Relaxed crystal structures

Lu2MnCo2 (Immm), relaxed in r2SCAN:
{"group": "Immm", "cell": {"a": 3.952, "b": 5.365, "c": 8.238}, "sites": [["Lu", "4i", 0, 0, 0.294], ["Mn", "2b", 0, 0.5, 0.5], ["Co", "4g", 0, 0.2878, 0]]}
